Relaxed structures from a DFT study of Cr on Al's site at the 1/2⟨110⟩ edge dislocation in Al (Fm-3m)

They can include metastable forms and reference structures, such as a clean host or a free molecule. Learned potentials proposed many of the starting structures, and made any amorphous part.

The defect in the dipole's cell (Al743Cr, net moment 0.9 μB), relaxed in PBEsol with the first 504 atoms held:
744
Lattice="44.2214 0 0 0.0733 27.8419 2.4589 0 0 9.8355" pbc="T T T"
Al 5.705 1.381 0.748
Al 17.616 1.38 0.744
Al 8.663 1.494 0.717
Al 11.652 1.538 0.703
Al 14.649 1.497 0.713
Al 26.454 0.918 0.82
Al 23.516 1.069 0.798
Al 44.054 1.094 0.795
Al 2.763 1.239 0.775
Al 20.571 1.227 0.774
Al 29.549 7.71 0.784
Al 32.38 7.662 0.786
Al 35.214 7.672 0.785
Al 38.047 7.735 0.78
Al 26.724 7.805 0.781
Al 40.875 7.838 0.775
Al 23.913 7.932 0.781
Al 43.688 7.966 0.775
Al 2.254 8.104 0.787
Al 21.132 8.079 0.795
Al 18.395 8.247 0.841
Al 4.997 8.258 0.827
Al 7.69 8.405 0.917
Al 15.707 8.394 0.939
Al 10.361 8.413 1.019
Al 13.035 8.398 1.031
Al 7.086 3.719 1.524
Al 16.238 3.718 1.517
Al 10.112 3.793 1.476
Al 13.195 3.79 1.47
Al 33.798 3.027 1.644
Al 27.994 3.139 1.628
Al 30.898 3.052 1.641
Al 36.697 3.073 1.636
Al 39.597 3.172 1.621
Al 25.085 3.265 1.61
Al 42.499 3.298 1.605
Al 1.188 3.435 1.587
Al 22.164 3.411 1.589
Al 4.118 3.578 1.564
Al 19.221 3.568 1.561
Al 28.193 10.083 1.593
Al 25.406 10.202 1.598
Al 42.198 10.234 1.595
Al 0.751 10.38 1.605
Al 22.637 10.352 1.61
Al 3.505 10.539 1.625
Al 19.889 10.521 1.634
Al 22.864 17.443 1.628
Al 3.306 17.599 1.646
Al 20.097 17.596 1.641
Al 6.101 17.719 1.649
Al 17.312 17.719 1.646
Al 8.904 17.8 1.65
Al 11.71 17.828 1.65
Al 14.514 17.8 1.649
Al 6.241 10.697 1.658
Al 17.155 10.689 1.668
Al 8.977 10.79 1.696
Al 11.7 10.8 1.716
Al 14.421 10.78 1.704
Al 11.655 6.036 2.095
Al 8.524 6.027 2.199
Al 14.783 6.018 2.173
Al 5.454 5.922 2.335
Al 17.883 5.912 2.322
Al 32.364 5.342 2.441
Al 29.497 5.393 2.436
Al 35.23 5.352 2.439
Al 38.097 5.42 2.431
Al 26.625 5.492 2.425
Al 40.967 5.527 2.42
Al 23.745 5.62 2.411
Al 43.842 5.652 2.407
Al 2.512 5.784 2.388
Al 20.845 5.761 2.386
Al 24.095 12.63 2.425
Al 2.047 12.819 2.445
Al 21.346 12.799 2.448
Al 1.468 26.739 2.443
Al 22.008 26.727 2.445
Al 4.394 26.88 2.424
Al 19.069 26.879 2.423
Al 7.321 27.003 2.404
Al 16.133 27.007 2.401
Al 4.802 12.976 2.467
Al 18.598 12.964 2.473
Al 7.563 13.094 2.491
Al 10.326 13.146 2.512
Al 13.083 13.143 2.515
Al 15.841 13.085 2.497
Al 21.592 19.866 2.459
Al 4.633 19.992 2.464
Al 18.784 19.995 2.46
Al 7.463 20.091 2.46
Al 10.297 20.148 2.455
Al 13.13 20.15 2.454
Al 15.961 20.096 2.456
Al 24.955 26.569 2.469
Al 22.045 1.147 3.245
Al 1.297 1.166 3.244
Al 4.233 1.311 3.221
Al 19.095 1.305 3.219
Al 7.181 1.444 3.191
Al 16.135 1.446 3.186
Al 10.153 1.526 3.166
Al 13.155 1.528 3.164
Al 30.964 7.679 3.245
Al 33.797 7.66 3.245
Al 36.631 7.697 3.241
Al 28.135 7.753 3.241
Al 39.463 7.782 3.236
Al 25.316 7.866 3.239
Al 42.284 7.9 3.233
Al 0.865 8.034 3.237
Al 22.517 8.003 3.244
Al 27.922 0.852 3.29
Al 24.986 0.992 3.268
Al 42.591 1.023 3.263
Al 3.632 8.179 3.261
Al 19.757 8.16 3.271
Al 6.349 8.34 3.325
Al 17.047 8.333 3.343
Al 22.78 15.08 3.26
Al 20.027 15.244 3.281
Al 3.373 15.255 3.282
Al 6.145 15.385 3.292
Al 17.263 15.379 3.293
Al 8.927 15.467 3.3
Al 11.709 15.494 3.305
Al 14.488 15.464 3.302
Al 23.22 22.108 3.301
Al 3.112 22.243 3.283
Al 20.329 22.245 3.282
Al 5.983 22.359 3.272
Al 8.851 22.444 3.263
Al 14.583 22.448 3.261
Al 17.453 22.364 3.269
Al 11.717 22.477 3.258
Al 9.027 8.428 3.433
Al 11.697 8.394 3.499
Al 14.37 8.41 3.452
Al 11.652 3.796 3.923
Al 2.65 3.506 4.036
Al 20.697 3.488 4.035
Al 17.735 3.647 4
Al 5.596 3.651 4.005
Al 8.59 3.769 3.958
Al 14.726 3.768 3.95
Al 32.348 3.03 4.102
Al 35.247 3.042 4.1
Al 29.447 3.089 4.094
Al 38.147 3.118 4.088
Al 26.541 3.199 4.078
Al 41.047 3.233 4.072
Al 23.627 3.337 4.059
Al 43.952 3.366 4.055
Al 26.798 10.138 4.054
Al 24.019 10.274 4.062
Al 43.587 10.305 4.057
Al 21.261 10.434 4.079
Al 2.13 10.458 4.072
Al 4.874 10.62 4.099
Al 18.521 10.609 4.109
Al 15.787 10.747 4.146
Al 7.609 10.757 4.136
Al 21.483 17.522 4.095
Al 4.702 17.663 4.107
Al 18.706 17.662 4.103
Al 7.502 17.765 4.108
Al 10.307 17.821 4.109
Al 13.113 17.821 4.108
Al 15.914 17.766 4.107
Al 24.828 24.307 4.126
Al 1.567 24.467 4.101
Al 21.895 24.46 4.102
Al 4.472 24.598 4.084
Al 18.979 24.6 4.082
Al 7.372 24.71 4.068
Al 16.072 24.715 4.065
Al 10.271 24.779 4.057
Al 13.17 24.782 4.056
Al 10.341 10.801 4.169
Al 13.059 10.794 4.173
Al 10.096 6.039 4.586
Al 13.213 6.032 4.57
Al 6.968 5.985 4.738
Al 16.353 5.978 4.715
Al 19.376 5.836 4.822
Al 3.973 5.853 4.828
Al 11.724 27.094 4.846
Al 33.797 5.339 4.899
Al 28.062 5.438 4.89
Al 30.931 5.361 4.898
Al 36.663 5.38 4.894
Al 39.532 5.47 4.885
Al 25.187 5.554 4.878
Al 42.403 5.588 4.873
Al 1.063 5.718 4.858
Al 22.299 5.689 4.859
Al 25.473 12.552 4.875
Al 0.669 12.738 4.894
Al 22.72 12.714 4.894
Al 3.424 12.899 4.914
Al 19.973 12.884 4.919
Al 6.181 13.042 4.938
Al 17.221 13.032 4.944
Al 22.986 19.793 4.912
Al 3.223 19.931 4.925
Al 20.191 19.933 4.919
Al 6.047 20.046 4.921
Al 17.374 20.05 4.917
Al 8.88 20.126 4.916
Al 14.546 20.129 4.914
Al 11.713 20.156 4.913
Al 23.481 26.648 4.915
Al 44.226 26.667 4.911
Al 2.931 26.811 4.892
Al 20.538 26.804 4.893
Al 5.857 26.946 4.872
Al 17.601 26.947 4.871
Al 8.787 27.05 4.854
Al 14.664 27.054 4.852
Al 8.945 13.128 4.961
Al 14.462 13.121 4.967
Al 11.705 13.151 4.976
Al 8.663 1.494 5.635
Al 11.652 1.538 5.621
Al 14.649 1.497 5.631
Al 26.454 0.919 5.738
Al 23.516 1.069 5.716
Al 44.054 1.094 5.713
Al 2.763 1.239 5.692
Al 20.571 1.227 5.692
Al 5.705 1.381 5.666
Al 17.616 1.38 5.662
Al 29.549 7.71 5.702
Al 32.38 7.662 5.704
Al 35.214 7.672 5.702
Al 38.047 7.735 5.698
Al 26.724 7.805 5.698
Al 40.875 7.838 5.693
Al 23.913 7.932 5.698
Al 43.688 7.966 5.693
Al 2.254 8.104 5.704
Al 21.132 8.079 5.712
Al 4.997 8.258 5.745
Al 24.154 14.994 5.707
Al 1.99 15.178 5.734
Al 21.405 15.164 5.73
Al 4.758 15.325 5.746
Al 18.647 15.317 5.747
Al 21.772 22.178 5.749
Al 4.548 22.304 5.736
Al 18.89 22.308 5.734
Al 7.418 22.407 5.726
Al 16.018 22.412 5.723
Al 10.284 22.468 5.719
Al 13.15 22.47 5.718
Al 18.395 8.247 5.759
Al 7.69 8.405 5.835
Al 7.536 15.433 5.756
Al 15.876 15.428 5.757
Al 10.318 15.488 5.762
Al 13.099 15.486 5.763
Al 10.361 8.413 5.937
Al 13.035 8.397 5.948
Al 15.707 8.394 5.856
Al 7.086 3.719 6.442
Al 16.238 3.718 6.435
Al 10.112 3.792 6.393
Al 13.195 3.789 6.388
Al 27.994 3.139 6.546
Al 39.597 3.172 6.539
Al 25.085 3.265 6.528
Al 42.499 3.298 6.522
Al 1.188 3.435 6.505
Al 22.164 3.411 6.507
Al 4.118 3.578 6.481
Al 19.221 3.568 6.479
Al 28.193 10.083 6.511
Al 25.406 10.202 6.516
Al 42.198 10.234 6.512
Al 0.751 10.38 6.522
Al 22.637 10.352 6.528
Al 3.505 10.539 6.543
Al 22.864 17.443 6.545
Al 20.435 24.532 6.55
Al 5.922 24.658 6.534
Al 17.525 24.662 6.532
Al 8.822 24.752 6.52
Al 11.72 24.79 6.514
Al 14.621 24.756 6.518
Al 33.798 3.027 6.561
Al 30.898 3.052 6.558
Al 36.697 3.073 6.554
Al 19.889 10.521 6.552
Al 6.241 10.697 6.576
Al 17.155 10.689 6.586
Al 8.977 10.79 6.614
Al 11.7 10.8 6.634
Al 14.421 10.78 6.622
Al 3.306 17.599 6.564
Al 20.097 17.596 6.559
Al 6.101 17.719 6.567
Al 17.312 17.719 6.564
Al 8.904 17.8 6.567
Al 11.71 17.828 6.567
Al 14.514 17.8 6.566
Al 23.359 24.385 6.572
Al 3.02 24.534 6.551
Al 11.655 6.036 7.013
Al 8.525 6.027 7.116
Al 14.782 6.018 7.09
Al 17.883 5.912 7.24
Al 38.097 5.42 7.349
Al 26.625 5.492 7.343
Al 40.967 5.527 7.338
Al 23.745 5.62 7.328
Al 43.842 5.652 7.325
Al 2.512 5.784 7.306
Al 20.845 5.761 7.304
Al 5.454 5.922 7.253
Al 24.095 12.63 7.343
Al 4.394 26.88 7.342
Al 19.069 26.879 7.341
Al 7.321 27.003 7.321
Al 16.133 27.007 7.319
Al 10.255 27.081 7.307
Al 13.195 27.084 7.307
Al 32.364 5.342 7.358
Al 29.497 5.393 7.354
Al 35.23 5.352 7.356
Al 2.047 12.819 7.362
Al 21.346 12.799 7.365
Al 4.802 12.976 7.385
Al 18.598 12.964 7.391
Al 7.563 13.094 7.408
Al 10.326 13.146 7.43
Al 13.083 13.143 7.433
Al 15.841 13.085 7.415
Al 21.592 19.866 7.376
Al 4.633 19.992 7.382
Al 18.784 19.995 7.377
Al 7.463 20.091 7.377
Al 10.297 20.148 7.373
Al 13.13 20.15 7.372
Al 15.961 20.096 7.374
Al 24.955 26.569 7.387
Al 1.468 26.739 7.361
Al 22.008 26.727 7.363
Al 4.233 1.311 8.139
Al 19.095 1.305 8.136
Al 7.181 1.444 8.108
Al 16.135 1.446 8.104
Al 10.153 1.526 8.083
Al 13.154 1.528 8.081
Al 27.922 0.852 8.207
Al 24.986 0.992 8.185
Al 42.591 1.023 8.18
Al 22.045 1.147 8.163
Al 1.297 1.166 8.161
Al 30.964 7.68 8.162
Al 33.797 7.66 8.162
Al 36.631 7.697 8.159
Al 28.135 7.753 8.158
Al 39.463 7.782 8.153
Al 25.316 7.866 8.156
Al 42.284 7.9 8.15
Al 0.865 8.034 8.155
Al 22.518 8.003 8.161
Al 3.632 8.179 8.178
Al 19.757 8.159 8.188
Al 6.349 8.34 8.242
Al 22.78 15.08 8.178
Al 20.027 15.244 8.198
Al 3.373 15.255 8.199
Al 6.145 15.385 8.21
Al 17.263 15.379 8.211
Al 8.927 15.467 8.218
Al 11.709 15.494 8.223
Al 14.488 15.464 8.22
Al 23.22 22.108 8.219
Al 3.112 22.243 8.201
Al 20.329 22.245 8.2
Al 5.983 22.359 8.19
Al 8.851 22.444 8.18
Al 14.583 22.448 8.178
Al 17.453 22.364 8.187
Al 11.717 22.477 8.176
Al 17.047 8.334 8.26
Al 9.026 8.428 8.35
Al 11.697 8.394 8.416
Al 14.37 8.41 8.369
Al 11.652 3.796 8.841
Al 17.735 3.647 8.917
Al 5.597 3.651 8.922
Al 8.59 3.769 8.875
Al 14.726 3.768 8.867
Al 32.348 3.03 9.02
Al 35.247 3.042 9.017
Al 29.447 3.089 9.011
Al 38.147 3.118 9.005
Al 26.541 3.199 8.996
Al 41.047 3.233 8.989
Al 23.627 3.337 8.976
Al 43.952 3.366 8.972
Al 2.649 3.506 8.953
Al 20.697 3.488 8.953
Al 26.798 10.138 8.971
Al 24.019 10.274 8.979
Al 43.587 10.305 8.975
Al 21.261 10.434 8.996
Al 2.13 10.458 8.99
Al 4.874 10.62 9.017
Al 18.522 10.609 9.026
Al 21.483 17.522 9.012
Al 4.702 17.663 9.024
Al 18.706 17.662 9.021
Al 7.502 17.765 9.025
Al 10.307 17.821 9.026
Al 13.113 17.821 9.025
Al 15.914 17.766 9.024
Al 24.828 24.307 9.044
Al 1.567 24.467 9.018
Al 21.895 24.46 9.019
Al 4.472 24.598 9.001
Al 18.979 24.6 8.999
Al 7.372 24.71 8.985
Al 16.072 24.715 8.983
Al 10.271 24.779 8.975
Al 13.17 24.782 8.974
Al 15.787 10.747 9.063
Al 7.609 10.757 9.053
Al 10.341 10.801 9.086
Al 13.059 10.794 9.09
Al 10.095 6.039 9.503
Al 13.213 6.032 9.488
Al 16.352 5.978 9.631
Al 19.376 5.836 9.739
Al 3.973 5.853 9.745
Al 6.968 5.985 9.654
Al 33.797 5.339 9.816
Al 28.062 5.438 9.807
Al 30.931 5.361 9.815
Al 36.663 5.38 9.811
Al 39.532 5.47 9.802
Al 25.187 5.554 9.795
Al 42.403 5.588 9.79
Al 1.063 5.718 9.775
Al 22.299 5.689 9.777
Al 25.473 12.552 9.792
Al 0.669 12.738 9.811
Al 22.72 12.714 9.812
Al 3.424 12.899 9.832
Al 19.973 12.884 9.837
Al 22.986 19.793 9.829
Al 3.223 19.932 9.842
Al 20.191 19.933 9.836
Al 6.047 20.046 9.838
Al 17.374 20.05 9.834
Al 8.88 20.126 9.833
Al 14.546 20.129 9.831
Al 11.713 20.156 9.83
Al 23.481 26.648 9.833
Al 44.226 26.667 9.828
Al 2.931 26.811 9.81
Al 20.538 26.804 9.81
Al 5.857 26.946 9.79
Al 17.601 26.948 9.788
Al 8.787 27.05 9.771
Al 11.724 27.094 9.764
Al 14.664 27.054 9.77
Al 6.181 13.042 9.855
Al 17.221 13.032 9.861
Al 8.945 13.128 9.878
Al 14.462 13.122 9.884
Al 11.705 13.151 9.893
Al 24.154 14.994 10.624
Al 21.405 15.164 10.648
Al 7.418 22.407 10.643
Al 16.018 22.412 10.64
Al 10.284 22.468 10.636
Al 13.15 22.47 10.635
Al 1.99 15.178 10.651
Al 4.758 15.325 10.664
Al 18.647 15.317 10.664
Al 7.536 15.433 10.673
Al 15.876 15.428 10.674
Al 10.318 15.488 10.68
Al 13.099 15.486 10.681
Al 21.772 22.178 10.667
Al 4.548 22.304 10.654
Al 18.89 22.308 10.651
Al 17.525 24.662 11.449
Al 8.822 24.751 11.437
Al 11.72 24.79 11.431
Al 14.621 24.756 11.435
Al 23.359 24.385 11.489
Al 3.02 24.534 11.468
Al 20.435 24.532 11.468
Al 5.922 24.658 11.452
Al 10.255 27.081 12.225
Al 13.195 27.084 12.224
Al 32.34 0.714 0.848
Al 35.268 0.733 0.841
Al 29.403 0.785 0.838
Al 38.198 0.825 0.826
Al 41.13 0.957 0.812
Al 33.8 17.08 1.547
Al 30.995 10.011 1.592
Al 33.801 9.99 1.594
Al 36.601 10.027 1.595
Al 39.403 10.117 1.593
Al 31.085 17.03 1.551
Al 28.347 17.114 1.576
Al 36.482 17.118 1.571
Al 39.217 17.172 1.61
Al 25.609 17.273 1.606
Al 41.97 17.315 1.628
Al 0.52 17.456 1.64
Al 32.509 19.432 2.231
Cr 35.082 19.302 2.284
Al 29.81 19.409 2.296
Al 32.41 12.329 2.399
Al 29.627 12.374 2.401
Al 35.186 12.366 2.399
Al 37.961 12.407 2.409
Al 26.855 12.481 2.409
Al 40.742 12.516 2.416
Al 43.509 12.663 2.428
Al 27.108 19.547 2.396
Al 37.666 19.474 2.378
Al 40.433 19.6 2.435
Al 24.373 19.717 2.444
Al 43.222 19.732 2.461
Al 1.81 19.865 2.466
Al 33.9 26.238 2.528
Al 30.915 26.278 2.517
Al 36.869 26.316 2.506
Al 27.923 26.413 2.495
Al 39.828 26.459 2.479
Al 42.764 26.598 2.46
Al 31.029 14.677 3.199
Al 33.791 14.702 3.194
Al 36.547 14.744 3.211
Al 28.275 14.764 3.215
Al 39.32 14.794 3.233
Al 25.525 14.912 3.236
Al 30.873 0.737 3.305
Al 33.806 0.715 3.305
Al 36.733 0.775 3.291
Al 39.662 0.886 3.276
Al 42.07 14.946 3.253
Al 0.607 15.103 3.269
Al 26.152 21.96 3.349
Al 41.569 21.981 3.308
Al 0.241 22.111 3.293
Al 38.644 21.857 3.353
Al 35.544 21.626 3.486
Al 29.202 21.82 3.464
Al 32.279 21.791 3.626
Al 35.128 17.091 3.946
Al 29.695 17.047 4.023
Al 32.402 17 4.001
Al 37.897 17.062 4.047
Al 26.971 17.187 4.049
Al 29.593 10.038 4.051
Al 32.395 9.988 4.052
Al 35.201 9.999 4.05
Al 38.006 10.062 4.053
Al 40.802 10.172 4.052
Al 40.613 17.229 4.08
Al 24.237 17.361 4.077
Al 43.358 17.387 4.092
Al 1.911 17.53 4.103
Al 39.944 24.192 4.134
Al 42.881 24.327 4.114
Al 33.962 23.94 4.207
Al 30.817 24.044 4.214
Al 36.954 24.012 4.155
Al 27.808 24.146 4.162
Al 33.79 19.457 4.583
Al 36.416 19.346 4.727
Al 31.125 19.396 4.709
Al 28.45 19.462 4.806
Al 31.015 12.34 4.859
Al 33.797 12.319 4.852
Al 28.237 12.42 4.866
Al 36.576 12.36 4.856
Al 39.356 12.453 4.872
Al 42.128 12.586 4.882
Al 39.085 19.505 4.869
Al 25.742 19.635 4.886
Al 41.835 19.666 4.906
Al 0.406 19.799 4.925
Al 38.342 26.381 4.944
Al 26.435 26.489 4.941
Al 41.298 26.529 4.926
Al 32.41 26.251 4.987
Al 35.388 26.276 4.972
Al 29.4 26.354 4.976
Al 38.201 0.829 5.742
Al 41.13 0.956 5.726
Al 29.649 14.71 5.667
Al 32.409 14.656 5.653
Al 35.17 14.669 5.65
Al 37.937 14.737 5.684
Al 26.896 14.831 5.686
Al 40.697 14.867 5.706
Al 43.451 15.023 5.72
Al 1.677 22.176 5.748
Al 32.339 0.715 5.767
Al 35.27 0.736 5.759
Al 29.399 0.786 5.757
Al 40.096 21.912 5.786
Al 24.679 22.037 5.78
Al 43.015 22.046 5.757
Al 37.072 21.76 5.882
Al 27.666 21.885 5.855
Al 30.767 21.784 6.042
Al 33.945 21.748 6.056
Al 33.783 17.019 6.399
Al 36.505 17.039 6.436
Al 30.994 10.006 6.51
Al 33.8 9.99 6.51
Al 36.603 10.027 6.511
Al 39.406 10.112 6.511
Al 31.063 17.019 6.468
Al 28.338 17.11 6.496
Al 39.243 17.152 6.528
Al 25.606 17.273 6.524
Al 41.979 17.31 6.546
Al 0.524 17.456 6.557
Al 38.459 24.115 6.589
Al 26.316 24.227 6.6
Al 41.418 24.262 6.576
Al 0.117 24.397 6.565
Al 32.39 23.986 6.68
Al 35.469 24.01 6.657
Al 29.317 24.076 6.659
Al 32.452 19.412 7.122
Al 29.786 19.411 7.219
Al 35.1 19.362 7.191
Al 32.407 12.319 7.317
Al 35.187 12.336 7.315
Al 29.626 12.372 7.322
Al 37.967 12.396 7.328
Al 26.853 12.482 7.33
Al 40.742 12.517 7.336
Al 43.508 12.663 7.348
Al 37.758 19.432 7.319
Al 27.101 19.546 7.316
Al 40.465 19.594 7.358
Al 24.37 19.718 7.361
Al 43.233 19.73 7.378
Al 1.811 19.864 7.385
Al 30.906 26.285 7.448
Al 33.901 26.256 7.445
Al 36.875 26.334 7.418
Al 27.92 26.414 7.42
Al 39.827 26.459 7.389
Al 42.767 26.598 7.375
Al 31.033 14.677 8.115
Al 33.791 14.651 8.104
Al 36.556 14.689 8.125
Al 28.275 14.769 8.135
Al 30.868 0.74 8.221
Al 33.804 0.713 8.226
Al 36.735 0.776 8.213
Al 39.668 0.89 8.196
Al 39.313 14.806 8.154
Al 25.524 14.912 8.154
Al 42.068 14.952 8.173
Al 0.607 15.103 8.186
Al 41.573 21.987 8.224
Al 0.24 22.112 8.212
Al 38.628 21.862 8.271
Al 26.156 21.963 8.263
Al 29.211 21.816 8.406
Al 35.568 21.764 8.418
Al 32.467 21.726 8.571
Al 32.439 16.997 8.91
Al 35.148 16.981 8.863
Al 29.716 17.057 8.942
Al 29.593 10.039 8.969
Al 32.398 9.995 8.97
Al 35.202 10.001 8.97
Al 38.004 10.068 8.971
Al 40.802 10.173 8.971
Al 37.853 17.094 8.97
Al 26.979 17.188 8.971
Al 40.59 17.244 9.002
Al 24.238 17.359 8.994
Al 43.353 17.386 9.014
Al 1.91 17.53 9.021
Al 39.955 24.199 9.043
Al 42.886 24.333 9.029
Al 30.874 23.989 9.136
Al 33.962 23.986 9.136
Al 27.807 24.145 9.083
Al 36.99 24.073 9.08
Al 31.13 19.403 9.619
Al 33.794 19.309 9.667
Al 28.454 19.463 9.737
Al 31.019 12.347 9.779
Al 33.8 12.33 9.776
Al 28.241 12.424 9.783
Al 36.572 12.369 9.783
Al 39.352 12.461 9.792
Al 42.125 12.59 9.8
Al 36.381 19.391 9.784
Al 39.079 19.54 9.797
Al 25.743 19.634 9.801
Al 41.832 19.666 9.833
Al 0.404 19.798 9.842
Al 41.3 26.531 9.84
Al 29.417 26.335 9.89
Al 32.407 26.251 9.907
Al 35.393 26.285 9.897
Al 38.357 26.399 9.865
Al 26.436 26.489 9.859
Al 29.66 14.721 10.582
Al 32.417 14.67 10.574
Al 35.17 14.722 10.585
Al 26.9 14.835 10.601
Al 37.929 14.752 10.605
Al 40.687 14.88 10.62
Al 43.448 15.026 10.638
Al 40.116 21.932 10.699
Al 24.679 22.035 10.695
Al 43.017 22.049 10.676
Al 1.679 22.176 10.663
Al 37.11 21.805 10.797
Al 27.651 21.887 10.773
Al 30.82 21.766 10.947
Al 34.097 21.633 10.991
Al 38.478 24.13 11.522
Al 26.311 24.229 11.521
Al 41.423 24.267 11.496
Al 0.116 24.396 11.484
Al 32.447 23.942 11.593
Al 35.469 23.98 11.565
Al 29.318 24.066 11.559
